Relaxed structures from a DFT study of the etch step *IrCl2 + *Cl → IrCl3(g) (the Ir is an adatom, and takes Cl from the terrace) on Ir(111) with 1.0 Cl per nm² on its terrace

They can include metastable forms and reference structures, such as a clean host or a free molecule. Learned potentials proposed many of the starting structures, and made any amorphous part.

A slab (3 Cl and 65 Ir atoms), relaxed in r2SCAN+rVV10 with the first 32 atoms held:
68
Lattice="10.8437 0 0 -5.4218 9.3909 0 0 0 22.5" pbc="T T F"
Ir 0 1.565 6
Ir 2.711 1.565 6
Ir 5.422 1.565 6
Ir 8.133 1.565 6
Ir -1.355 3.913 6
Ir 1.355 3.913 6
Ir 4.066 3.913 6
Ir 6.777 3.913 6
Ir -2.711 6.261 6
Ir 0 6.261 6
Ir 2.711 6.261 6
Ir 5.422 6.261 6
Ir -4.066 8.608 6
Ir -1.355 8.608 6
Ir 1.355 8.608 6
Ir 4.066 8.608 6
Ir 1.355 0.783 8.213
Ir 4.066 0.783 8.213
Ir 6.777 0.783 8.213
Ir 9.488 0.783 8.213
Ir 0 3.13 8.213
Ir 2.711 3.13 8.213
Ir 5.422 3.13 8.213
Ir 8.133 3.13 8.213
Ir -1.356 5.478 8.213
Ir 1.355 5.478 8.213
Ir 4.066 5.478 8.213
Ir 6.777 5.478 8.213
Ir -2.711 7.826 8.213
Ir 0 7.826 8.213
Ir 2.711 7.826 8.213
Ir 5.422 7.826 8.213
Ir -0.001 0.001 10.384
Ir 2.712 0.005 10.381
Ir 5.421 0.001 10.386
Ir 8.128 0.001 10.379
Ir -1.339 2.337 10.413
Ir 6.774 2.348 10.377
Ir 1.359 2.359 10.395
Ir 4.036 2.352 10.436
Ir 0.01 4.705 10.42
Ir 2.71 4.697 10.379
Ir 5.405 4.695 10.4
Ir 8.131 4.695 10.382
Ir -1.339 7.035 10.406
Ir 1.354 7.03 10.419
Ir 4.059 7.033 10.393
Ir -4.071 7.066 10.415
Ir 2.749 1.548 12.581
Ir -0.045 1.579 12.586
Ir 5.438 1.57 12.566
Ir 8.12 1.567 12.565
Ir -1.383 3.907 12.56
Ir 1.29 3.879 12.596
Ir 6.778 3.908 12.563
Ir -2.72 6.246 12.561
Ir 5.445 6.265 12.566
Ir 2.728 6.358 12.608
Ir -4.062 8.559 12.591
Ir -1.329 8.603 12.556
Ir 1.359 8.633 12.56
Ir 4.046 8.605 12.556
Ir 4.157 3.874 12.675
Ir -0.025 6.271 12.651
Ir 2.657 4.73 14.434
Cl 1.362 0.761 14.497
Cl 0.276 6.108 14.98
Cl 3.009 4.469 16.598

A slab (3 Cl and 65 Ir atoms), relaxed in r2SCAN+rVV10 with the first 32 atoms held:
68
Lattice="10.8437 0 0 -5.4218 9.3909 0 0 0 22.5" pbc="T T F"
Ir 0 1.565 6
Ir 2.711 1.565 6
Ir 5.422 1.565 6
Ir 8.133 1.565 6
Ir -1.355 3.913 6
Ir 1.355 3.913 6
Ir 4.066 3.913 6
Ir 6.777 3.913 6
Ir -2.711 6.261 6
Ir 0 6.261 6
Ir 2.711 6.261 6
Ir 5.422 6.261 6
Ir -4.066 8.608 6
Ir -1.355 8.608 6
Ir 1.355 8.608 6
Ir 4.066 8.608 6
Ir 1.355 0.783 8.213
Ir 4.066 0.783 8.213
Ir 6.777 0.783 8.213
Ir 9.488 0.783 8.213
Ir 0 3.13 8.213
Ir 2.711 3.13 8.213
Ir 5.422 3.13 8.213
Ir 8.133 3.13 8.213
Ir -1.356 5.478 8.213
Ir 1.355 5.478 8.213
Ir 4.066 5.478 8.213
Ir 6.777 5.478 8.213
Ir -2.711 7.826 8.213
Ir 0 7.826 8.213
Ir 2.711 7.826 8.213
Ir 5.422 7.826 8.213
Ir 5.422 0.005 10.38
Ir 8.131 0.003 10.389
Ir 10.839 0.004 10.384
Ir 4.047 2.335 10.414
Ir -1.34 2.357 10.445
Ir 1.345 2.355 10.393
Ir 6.781 2.352 10.38
Ir -2.695 4.688 10.413
Ir -0.003 4.694 10.399
Ir 2.702 4.701 10.402
Ir 5.422 4.695 10.385
Ir -1.353 7.032 10.392
Ir 1.35 7.039 10.402
Ir 4.058 7.041 10.379
Ir -4.071 7.069 10.416
Ir -2.713 9.39 10.376
Ir -1.342 8.606 12.55
Ir -0.036 1.552 12.574
Ir 2.758 1.573 12.577
Ir 5.437 1.569 12.566
Ir 8.118 1.567 12.567
Ir 1.46 3.856 12.574
Ir 4.113 3.917 12.568
Ir 6.775 3.911 12.562
Ir -2.731 6.271 12.557
Ir 5.403 6.251 12.565
Ir -0.02 6.395 12.59
Ir -4.072 8.561 12.591
Ir 1.368 8.646 12.57
Ir 4.028 8.576 12.56
Ir -1.377 3.917 12.711
Ir 2.684 6.245 12.655
Cl 1.333 0.757 14.494
Ir 0.758 5.129 14.507
Cl -1.193 4.013 15.126
Cl 1.859 5.712 16.342

A slab (3 Cl and 65 Ir atoms), relaxed in r2SCAN+rVV10 with the first 32 atoms held:
68
Lattice="10.8437 0 0 -5.4218 9.3909 0 0 0 22.5" pbc="T T F"
Ir 0 1.565 6
Ir 2.711 1.565 6
Ir 5.422 1.565 6
Ir 8.133 1.565 6
Ir -1.355 3.913 6
Ir 1.355 3.913 6
Ir 4.066 3.913 6
Ir 6.777 3.913 6
Ir -2.711 6.261 6
Ir 0 6.261 6
Ir 2.711 6.261 6
Ir 5.422 6.261 6
Ir -4.066 8.608 6
Ir -1.355 8.608 6
Ir 1.355 8.608 6
Ir 4.066 8.608 6
Ir 1.355 0.783 8.213
Ir 4.066 0.783 8.213
Ir 6.777 0.783 8.213
Ir 9.488 0.783 8.213
Ir 0 3.13 8.213
Ir 2.711 3.13 8.213
Ir 5.422 3.13 8.213
Ir 8.133 3.13 8.213
Ir -1.356 5.478 8.213
Ir 1.355 5.478 8.213
Ir 4.066 5.478 8.213
Ir 6.777 5.478 8.213
Ir -2.711 7.826 8.213
Ir 0 7.826 8.213
Ir 2.711 7.826 8.213
Ir 5.422 7.826 8.213
Ir 2.707 0.002 10.381
Ir 5.418 -0.001 10.375
Ir 8.131 0.006 10.377
Ir 10.839 0.005 10.386
Ir 6.779 2.348 10.378
Ir -1.354 2.38 10.42
Ir 1.357 2.366 10.411
Ir 4.055 2.355 10.387
Ir -2.713 4.698 10.387
Ir 0.013 4.689 10.419
Ir 2.708 4.692 10.408
Ir 5.412 4.697 10.402
Ir -4.057 7.031 10.412
Ir -1.361 7.04 10.383
Ir 1.331 7.021 10.424
Ir 4.056 7.037 10.399
Ir 2.717 1.528 12.556
Ir 5.431 1.545 12.557
Ir 0.007 1.553 12.566
Ir 8.131 1.554 12.564
Ir 4.178 3.809 12.588
Ir -1.351 3.866 12.596
Ir 6.791 3.885 12.56
Ir 5.378 6.245 12.646
Ir -2.767 6.285 12.583
Ir 0.014 6.301 12.586
Ir 2.697 6.417 12.586
Ir -4.082 8.607 12.564
Ir -1.356 8.641 12.554
Ir 1.345 8.631 12.558
Ir 4.084 8.646 12.565
Ir 1.386 3.887 12.705
Ir 3.44 5.116 14.489
Cl -1.389 5.507 14.48
Cl 1.562 3.904 15.129
Cl 4.574 5.753 16.286

A molecule (3 Cl and 1 Ir atoms), relaxed in r2SCAN+rVV10:
4
pbc="F F F"
Ir 0.002 0.001 0.003
Cl 1.941 -0.095 -0.947
Cl -0.708 -1.664 1.184
Cl -1.235 1.757 -0.24

A slab (3 Cl and 65 Ir atoms), relaxed in r2SCAN+rVV10 with the first 32 atoms held:
68
Lattice="10.8437 0 0 -5.4218 9.3909 0 0 0 22.5" pbc="T T F"
Ir 0 1.565 6
Ir 2.711 1.565 6
Ir 5.422 1.565 6
Ir 8.133 1.565 6
Ir -1.355 3.913 6
Ir 1.355 3.913 6
Ir 4.066 3.913 6
Ir 6.777 3.913 6
Ir -2.711 6.261 6
Ir 0 6.261 6
Ir 2.711 6.261 6
Ir 5.422 6.261 6
Ir -4.066 8.608 6
Ir -1.355 8.608 6
Ir 1.355 8.608 6
Ir 4.066 8.608 6
Ir 1.355 0.783 8.213
Ir 4.066 0.783 8.213
Ir 6.777 0.783 8.213
Ir 9.488 0.783 8.213
Ir 0 3.13 8.213
Ir 2.711 3.13 8.213
Ir 5.422 3.13 8.213
Ir 8.133 3.13 8.213
Ir -1.356 5.478 8.213
Ir 1.355 5.478 8.213
Ir 4.066 5.478 8.213
Ir 6.777 5.478 8.213
Ir -2.711 7.826 8.213
Ir 0 7.826 8.213
Ir 2.711 7.826 8.213
Ir 5.422 7.826 8.213
Ir 2.705 0.008 10.379
Ir 5.419 0 10.383
Ir 10.836 0.004 10.389
Ir -1.357 2.353 10.384
Ir 1.355 2.362 10.393
Ir 4.06 2.361 10.407
Ir 6.773 2.35 10.382
Ir -2.712 4.698 10.384
Ir 0.012 4.701 10.426
Ir 2.711 4.695 10.417
Ir 5.407 4.694 10.407
Ir -1.35 7.04 10.396
Ir 1.357 7.031 10.426
Ir 4.054 7.036 10.393
Ir 6.767 7.044 10.378
Ir 2.706 9.39 10.384
Ir 2.698 1.542 12.556
Ir 5.438 1.544 12.557
Ir 0.001 1.571 12.564
Ir 8.136 1.563 12.567
Ir -1.379 3.891 12.559
Ir 4.112 3.886 12.607
Ir 6.804 3.909 12.557
Ir -2.744 6.268 12.553
Ir -0.046 6.287 12.599
Ir 5.435 6.284 12.556
Ir -4.07 8.61 12.563
Ir -1.378 8.633 12.553
Ir 1.362 8.64 12.559
Ir 4.062 8.605 12.564
Ir 1.325 3.89 12.677
Ir 2.715 6.298 12.677
Ir 2.042 5.082 14.809
Cl 4.044 3.927 14.956
Cl 0.035 6.241 14.95
Cl 2.029 5.091 17.068

A slab (3 Cl and 65 Ir atoms), relaxed in r2SCAN+rVV10 with the first 32 atoms held:
68
Lattice="10.8437 0 0 -5.4218 9.3909 0 0 0 22.5" pbc="T T F"
Ir 0 1.565 6
Ir 2.711 1.565 6
Ir 5.422 1.565 6
Ir 8.133 1.565 6
Ir -1.355 3.913 6
Ir 1.355 3.913 6
Ir 4.066 3.913 6
Ir 6.777 3.913 6
Ir -2.711 6.261 6
Ir 0 6.261 6
Ir 2.711 6.261 6
Ir 5.422 6.261 6
Ir -4.066 8.608 6
Ir -1.355 8.608 6
Ir 1.355 8.608 6
Ir 4.066 8.608 6
Ir 1.355 0.783 8.213
Ir 4.066 0.783 8.213
Ir 6.777 0.783 8.213
Ir 9.488 0.783 8.213
Ir 0 3.13 8.213
Ir 2.711 3.13 8.213
Ir 5.422 3.13 8.213
Ir 8.133 3.13 8.213
Ir -1.356 5.478 8.213
Ir 1.355 5.478 8.213
Ir 4.066 5.478 8.213
Ir 6.777 5.478 8.213
Ir -2.711 7.826 8.213
Ir 0 7.826 8.213
Ir 2.711 7.826 8.213
Ir 5.422 7.826 8.213
Ir 2.705 0.008 10.378
Ir 5.419 0 10.384
Ir 10.836 0.004 10.389
Ir -1.357 2.353 10.384
Ir 1.355 2.362 10.392
Ir 4.061 2.362 10.407
Ir 6.773 2.35 10.382
Ir -2.712 4.698 10.384
Ir 0.011 4.701 10.426
Ir 2.711 4.695 10.418
Ir 5.407 4.693 10.407
Ir -1.35 7.04 10.396
Ir 1.357 7.031 10.426
Ir 4.054 7.036 10.393
Ir 6.767 7.044 10.379
Ir 2.706 9.39 10.384
Ir 2.697 1.542 12.556
Ir 5.438 1.543 12.557
Ir 0.001 1.571 12.564
Ir 8.136 1.563 12.567
Ir -1.38 3.891 12.559
Ir 4.113 3.886 12.607
Ir 6.804 3.91 12.557
Ir -2.744 6.268 12.553
Ir -0.046 6.287 12.599
Ir 5.435 6.284 12.556
Ir -4.07 8.61 12.563
Ir -1.379 8.633 12.554
Ir 1.363 8.64 12.559
Ir 4.062 8.605 12.564
Ir 1.326 3.89 12.677
Ir 2.715 6.298 12.677
Ir 2.033 5.087 14.81
Cl 4.036 3.932 14.955
Cl 0.027 6.246 14.951
Cl 2.022 5.097 17.069

A slab (3 Cl and 65 Ir atoms), relaxed in r2SCAN+rVV10 with the first 32 atoms held:
68
Lattice="10.8437 0 0 -5.4218 9.3909 0 0 0 22.5" pbc="T T F"
Ir 0 1.565 6
Ir 2.711 1.565 6
Ir 5.422 1.565 6
Ir 8.133 1.565 6
Ir -1.355 3.913 6
Ir 1.355 3.913 6
Ir 4.066 3.913 6
Ir 6.777 3.913 6
Ir -2.711 6.261 6
Ir 0 6.261 6
Ir 2.711 6.261 6
Ir 5.422 6.261 6
Ir -4.066 8.608 6
Ir -1.355 8.608 6
Ir 1.355 8.608 6
Ir 4.066 8.608 6
Ir 1.355 0.783 8.213
Ir 4.066 0.783 8.213
Ir 6.777 0.783 8.213
Ir 9.488 0.783 8.213
Ir 0 3.13 8.213
Ir 2.711 3.13 8.213
Ir 5.422 3.13 8.213
Ir 8.133 3.13 8.213
Ir -1.356 5.478 8.213
Ir 1.355 5.478 8.213
Ir 4.066 5.478 8.213
Ir 6.777 5.478 8.213
Ir -2.711 7.826 8.213
Ir 0 7.826 8.213
Ir 2.711 7.826 8.213
Ir 5.422 7.826 8.213
Ir 2.708 0.019 10.425
Ir 5.414 -0.001 10.386
Ir 8.13 0.003 10.378
Ir 1.366 2.347 10.397
Ir 4.049 2.348 10.398
Ir 6.776 2.348 10.378
Ir 9.484 2.349 10.378
Ir -2.714 4.703 10.386
Ir 0.004 4.709 10.398
Ir 2.709 4.696 10.386
Ir 5.413 4.71 10.398
Ir -1.343 7.036 10.424
Ir 1.346 7.033 10.398
Ir 4.073 7.034 10.397
Ir 6.76 7.036 10.425
Ir -5.42 9.39 10.387
Ir -0.021 1.556 12.56
Ir 5.442 1.557 12.559
Ir 8.131 1.566 12.562
Ir 1.226 3.839 12.571
Ir 4.192 3.841 12.57
Ir -1.375 3.903 12.559
Ir 6.794 3.9 12.56
Ir -2.711 6.256 12.572
Ir 2.71 6.41 12.57
Ir -4.071 8.611 12.573
Ir -1.352 8.61 12.572
Ir 1.354 8.63 12.559
Ir 4.063 8.631 12.561
Ir 2.71 1.552 12.678
Ir -0.012 6.267 12.68
Ir 5.432 6.268 12.678
Ir 2.708 4.699 14.319
Cl 2.704 2.195 15.026
Cl 0.542 5.95 15.03
Cl 4.871 5.951 15.027
